Relaxed crystal structures

BaTbCuO2(BO3) (P4bm), relaxed in r2SCAN:
{"group": "P4bm", "cell": {"a": 5.433, "c": 7.454}, "sites": [["Ba", "2a", 0, 0, 0], ["Tb", "2a", 0, 0, 0.4912], ["Cu", "2b", 0.5, 0, 0.2798], ["B", "2b", 0.5, 0, 0.7479], ["O", "2b", 0.5, 0, 0.9336], ["O", "4c", 0.1579, 0.6579, 0.6591], ["O", "4c", 0.2525, 0.7525, 0.2937]]}

BaY2CuO5 (Pnma), relaxed in r2SCAN:
{"group": "Pnma", "cell": {"a": 12.16, "b": 5.661, "c": 7.154}, "sites": [["Ba", "4c", 0.905, 0.25, 0.9313], ["Y", "4c", 0.2877, 0.25, 0.1146], ["Y", "4c", 0.0742, 0.25, 0.3962], ["Cu", "4c", 0.6606, 0.25, 0.7166], ["O", "8d", 0.4323, 0.9927, 0.1646], ["O", "8d", 0.228, 0.505, 0.3549], ["O", "4c", 0.1001, 0.25, 0.0816]]}

Ba4Cu2InVO10 (Fmm2), relaxed in r2SCAN:
{"group": "Fmm2", "cell": {"a": 7.971, "b": 11.49, "c": 11.875}, "sites": [["Ba", "8b", 0.25, 0.25, 0], ["Ba", "8d", 0.2481, 0, 0.2445], ["Cu", "8c", 0, 0.2498, 0.7526], ["In", "4a", 0, 0, 0.4965], ["V", "4a", 0, 0, 0.0241], ["O", "8b", 0.25, 0.25, 0.2573], ["O", "8c", 0, 0.1183, 0.1073], ["O", "8c", 0, 0.1243, 0.6299], ["O", "8c", 0, 0.135, 0.3774], ["O", "8d", 0.19, 0, 0.9559]]}

BaLaCuGaO5 (Cc), relaxed in r2SCAN:
{"group": "Ia", "cell": {"a": 17.121, "b": 5.6, "c": 5.428, "beta": 89.4}, "sites": [["La", "4a", 0.102, 0.0177, 0.5], ["Ba", "4a", 0.3838, 0.0063, 0.5113], ["Cu", "4a", 0.0023, -0.0022, 0.0064], ["Ga", "4a", 0.2423, 0.9319, 0.976], ["O", "4a", 1.0039, 0.2553, 0.2528], ["O", "4a", 0.5132, 0.2501, 0.2564], ["O", "4a", 0.1505, 0.0798, 0.0587], ["O", "4a", 0.3424, 0.0256, 0.0206], ["O", "4a", 0.2308, 0.8677, 0.635]]}

BaLaCuGaO5 (Fmm2), relaxed in r2SCAN:
{"group": "Fmm2", "cell": {"a": 7.817, "b": 11.263, "c": 11.124}, "sites": [["Ba", "8b", 0.25, 0.25, 0], ["La", "8d", 0.2296, 0, 0.2371], ["Cu", "8c", 0, 0.2485, 0.7494], ["Ga", "4a", 0, 0, 0.4925], ["Ga", "4a", 0, 0, 0.003], ["O", "8b", 0.25, 0.25, 0.254], ["O", "8c", 0, 0.1188, 0.1137], ["O", "8c", 0, 0.1114, 0.6296], ["O", "8c", 0, 0.1176, 0.367], ["O", "8d", 0.2149, 0, 0.943]]}

Ba4Cu2ZnMoO10 (Fmm2), relaxed in r2SCAN:
{"group": "Fmm2", "cell": {"a": 8.149, "b": 11.413, "c": 11.448}, "sites": [["Ba", "8b", 0.25, 0.25, 0], ["Ba", "8d", 0.2475, 0, 0.2418], ["Cu", "8c", 0, 0.2466, 0.7556], ["Zn", "4a", 0, 0, 0.4964], ["Mo", "4a", 0, 0, 0.0118], ["O", "8b", 0.25, 0.25, 0.2563], ["O", "8c", 0, 0.1287, 0.0992], ["O", "8c", 0, 0.1222, 0.6387], ["O", "8c", 0, 0.1366, 0.3767], ["O", "8d", 0.2123, 0, 0.963]]}

Ba2La2Cu2ZnSiO10 (Fmm2), relaxed in r2SCAN:
{"group": "Fmm2", "cell": {"a": 7.81, "b": 11.139, "c": 11.262}, "sites": [["Ba", "8b", 0.25, 0.25, 0], ["La", "8d", 0.2375, 0, 0.2443], ["Cu", "8c", 0, 0.247, 0.7544], ["Zn", "4a", 0, 0, 0.4995], ["Si", "4a", 0, 0, 0.0155], ["O", "8b", 0.25, 0.25, 0.2552], ["O", "8c", 0, 0.1135, 0.1044], ["O", "8c", 0, 0.1135, 0.6422], ["O", "8c", 0, 0.1187, 0.3658], ["O", "8d", 0.1763, 0, 0.9415]]}

Ba2La2Cu2ZnSiO10 (Aea2), relaxed in r2SCAN:
{"group": "Aea2", "cell": {"a": 7.772, "b": 11.293, "c": 11.267}, "sites": [["Ba", "8b", 0.2487, 0.2509, 0], ["La", "8b", 0.2379, 0.0076, 0.2457], ["Cu", "8b", 0.0078, 0.252, 0.2534], ["Zn", "4a", 0, 0, 0.5001], ["Si", "4a", 0, 0, 0.0184], ["O", "8b", 0.0071, 0.3871, 0.6065], ["O", "8b", 0.0146, 0.3801, 0.8672], ["O", "8b", 0.0327, 0.3872, 0.143], ["O", "8b", 0.1772, 0.0047, 0.9448], ["O", "8b", 0.241, 0.22, 0.7556]]}

Ba2La2Cu2ZnSiO10 (Cc), relaxed in r2SCAN:
{"group": "Aa", "cell": {"a": 7.701, "b": 11.514, "c": 11.195, "beta": 88.35}, "sites": [["Ba", "4a", 0.2487, 0.007, 0], ["Ba", "4a", 0.7392, 0.4936, 0.0016], ["La", "4a", 0.2357, 0.7627, 0.2424], ["La", "4a", 0.743, 0.735, 0.2517], ["Cu", "4a", 0.0104, 0.0015, 0.2529], ["Cu", "4a", 0.9978, 0.5018, 0.2522], ["Zn", "4a", -0.0112, 0.752, 0.5009], ["Si", "4a", 0.0146, 0.7591, 0.0149], ["O", "4a", 0.9589, 0.6415, 0.0832], ["O", "4a", 0.9694, 0.8611, 0.1096], ["O", "4a", 0.0249, 0.1365, 0.8612], ["O", "4a", 0.9929, 0.3705, 0.867], ["O", "4a", 0.0394, 0.1395, 0.1427], ["O", "4a", 0.9861, 0.3689, 0.1393], ["O", "4a", 0.2238, 0.7589, 0.9909], ["O", "4a", 0.9312, 0.7818, 0.8877], ["O", "4a", 0.245, 0.9705, 0.7596], ["O", "4a", 0.7614, 0.5317, 0.7565]]}

Ba2La2Cu2HgSiO10 (Fmm2), relaxed in r2SCAN:
{"group": "Fmm2", "cell": {"a": 7.83, "b": 11.366, "c": 11.67}, "sites": [["Ba", "8b", 0.25, 0.25, 0], ["La", "8d", 0.238, 0, 0.2493], ["Cu", "8c", 0, 0.2488, 0.7587], ["Hg", "4a", 0, 0, 0.5088], ["Si", "4a", 0, 0, 0.0152], ["O", "8b", 0.25, 0.25, 0.261], ["O", "8c", 0, 0.1131, 0.0996], ["O", "8c", 0, 0.1135, 0.6652], ["O", "8c", 0, 0.1194, 0.3579], ["O", "8d", 0.1717, 0, 0.9386]]}
